Relaxed structures from a DFT study of a free-standing (100) film of 6 cation layers cut from polar orthorhombic (Pca21) Hf0.5Zr0.5O2; polar axis c, Hf and Zr in alternate planes, with 4 H2O taken up on each face per 26 Å² cell

They can include metastable forms, forms that only their symmetry keeps from distorting, and reference structures, such as a clean host or a free molecule. Many lattices were held, and may come from another functional. Learned potentials proposed many of the starting structures, and made any amorphous part.

A film (16 H, 6 Hf, 32 O and 6 Zr atoms), relaxed in r2SCAN+rVV10:
60
Lattice="5.0387 0 0 0 5.0614 0 0 0 35.7" pbc="T T F"
H 3.153 2.602 6.981
O 3.005 1.753 7.406
H 1.325 0.911 7.54
H 3.898 1.336 7.482
O 0.426 0.706 7.852
H 0.437 4.82 8.217
H 0.383 2.692 8.703
O 0.349 3.548 9.145
H 2.665 2.121 9.16
H 0.544 0.799 9.723
H 3.689 4.25 9.712
O 3.004 4.861 10.042
O 2.606 2.322 10.112
O 0.459 0.618 10.676
Zr 1.357 3.707 11.041
Hf 3.637 1.15 11.517
O 4.678 3.027 11.92
O 2.267 4.945 12.557
O 2.334 2.411 12.677
O 4.672 0.478 13.209
Zr 3.704 3.676 13.73
Hf 1.357 1.142 14.082
O 0.379 2.978 14.574
O 2.731 4.944 15.149
O 2.724 2.394 15.302
O 0.359 0.454 15.822
Zr 1.349 3.664 16.359
Hf 3.689 1.129 16.698
O 4.668 2.966 17.199
O 2.327 4.933 17.767
O 2.323 2.385 17.924
O 4.696 0.444 18.444
Zr 3.704 3.653 18.983
Hf 1.364 1.12 19.32
O 0.389 2.957 19.822
O 2.724 4.924 20.39
O 2.74 2.375 20.541
O 0.356 0.437 21.071
Zr 1.349 3.647 21.596
Hf 3.697 1.115 21.951
O 4.653 2.958 22.441
O 2.342 4.923 23.014
O 2.269 2.36 23.126
O 4.705 0.465 23.732
Zr 3.644 3.636 24.165
Hf 1.374 1.136 24.631
O 0.483 3.071 24.988
O 2.996 2.266 25.646
O 2.578 4.804 25.57
H 0.584 3.273 25.935
H 3.693 1.659 25.964
O 0.34 0.959 26.495
H 2.648 4.62 26.524
H 0.384 0.106 26.943
H 0.436 2.228 27.433
O 0.43 3.172 27.805
H 1.328 3.37 28.123
H 3.9 3.802 28.181
O 3.01 4.221 28.269
H 3.161 5.056 28.719

A film (16 H, 6 Hf, 32 O and 6 Zr atoms), relaxed in r2SCAN+rVV10:
60
Lattice="5.0387 0 0 0 5.0614 0 0 0 35.8" pbc="T T F"
H 3.154 2.64 6.998
O 3.007 1.786 7.415
H 3.899 1.371 7.491
H 1.327 0.943 7.551
O 0.429 0.739 7.864
H 0.44 4.853 8.228
H 0.384 2.721 8.717
H 2.665 2.148 9.174
O 0.351 3.578 9.159
H 0.545 0.826 9.738
H 3.689 4.278 9.725
O 2.607 2.349 10.127
O 3.003 4.887 10.056
O 0.459 0.645 10.691
Zr 1.357 3.734 11.056
Hf 3.637 1.176 11.532
O 4.678 3.053 11.935
O 2.267 4.971 12.572
O 2.334 2.436 12.693
O 4.672 0.503 13.225
Zr 3.704 3.701 13.746
Hf 1.357 1.166 14.099
O 0.378 3.002 14.591
O 2.729 4.967 15.166
O 2.723 2.418 15.32
O 0.358 0.477 15.839
Zr 1.347 3.687 16.376
Hf 3.688 1.151 16.716
O 4.666 2.987 17.217
O 2.325 4.954 17.785
O 2.321 2.406 17.944
O 4.694 0.464 18.463
Zr 3.7 3.674 19.001
Hf 1.361 1.14 19.339
O 0.383 2.975 19.842
O 2.719 4.942 20.409
O 2.735 2.394 20.562
O 0.35 0.454 21.09
Zr 1.343 3.665 21.617
Hf 3.691 1.131 21.972
O 4.649 2.974 22.465
O 2.336 4.939 23.034
O 2.261 2.377 23.148
O 4.7 0.48 23.751
Zr 3.637 3.651 24.187
Hf 1.366 1.152 24.654
O 0.475 3.087 25.018
O 2.58 4.825 25.589
O 2.986 2.284 25.668
H 3.679 1.671 25.981
H 0.552 3.274 25.969
O 0.329 0.966 26.514
H 2.64 4.644 26.545
H 0.37 0.116 26.966
H 0.32 2.225 27.47
O 0.344 3.159 27.866
H 4.468 3.396 28.104
H 1.877 3.78 28.288
O 2.764 4.217 28.306
H 2.646 5.032 28.802

A film (16 H, 6 Hf, 32 O and 6 Zr atoms), relaxed in r2SCAN+rVV10:
60
Lattice="5.0387 0 0 0 5.0614 0 0 0 35.9" pbc="T T F"
H 2.653 2.58 7.018
H 1.877 1.318 7.495
O 2.768 1.747 7.485
H 4.467 0.926 7.674
O 0.344 0.696 7.915
H 0.329 4.818 8.298
H 0.377 2.698 8.8
O 0.354 3.553 9.243
H 2.669 2.137 9.255
H 0.523 0.797 9.809
H 3.689 4.257 9.814
O 3.008 4.874 10.139
O 2.625 2.339 10.208
O 0.465 0.631 10.765
Zr 1.364 3.718 11.135
Hf 3.644 1.162 11.614
O 4.686 3.038 12.018
O 2.272 4.957 12.652
O 2.34 2.422 12.774
O 4.679 0.488 13.304
Zr 3.709 3.687 13.827
Hf 1.363 1.153 14.179
O 0.384 2.989 14.672
O 2.736 4.955 15.246
O 2.729 2.405 15.4
O 0.364 0.464 15.919
Zr 1.353 3.674 16.456
Hf 3.694 1.139 16.796
O 4.673 2.974 17.298
O 2.332 4.942 17.865
O 2.328 2.393 18.024
O 4.701 0.452 18.543
Zr 3.707 3.662 19.082
Hf 1.368 1.128 19.42
O 0.392 2.964 19.923
O 2.727 4.931 20.489
O 2.743 2.383 20.643
O 0.359 0.442 21.17
Zr 1.352 3.654 21.697
Hf 3.7 1.12 22.052
O 4.658 2.963 22.545
O 2.346 4.928 23.115
O 2.271 2.366 23.229
O 4.71 0.469 23.831
Zr 3.648 3.641 24.268
Hf 1.377 1.14 24.734
O 0.486 3.075 25.098
O 2.998 2.272 25.748
O 2.592 4.814 25.67
H 0.562 3.262 26.05
H 3.69 1.658 26.061
O 0.34 0.953 26.594
H 2.65 4.63 26.626
H 0.382 0.102 27.046
H 0.332 2.211 27.55
O 0.356 3.146 27.945
H 4.48 3.382 28.183
H 1.888 3.765 28.367
O 2.776 4.201 28.385
H 2.658 5.016 28.882
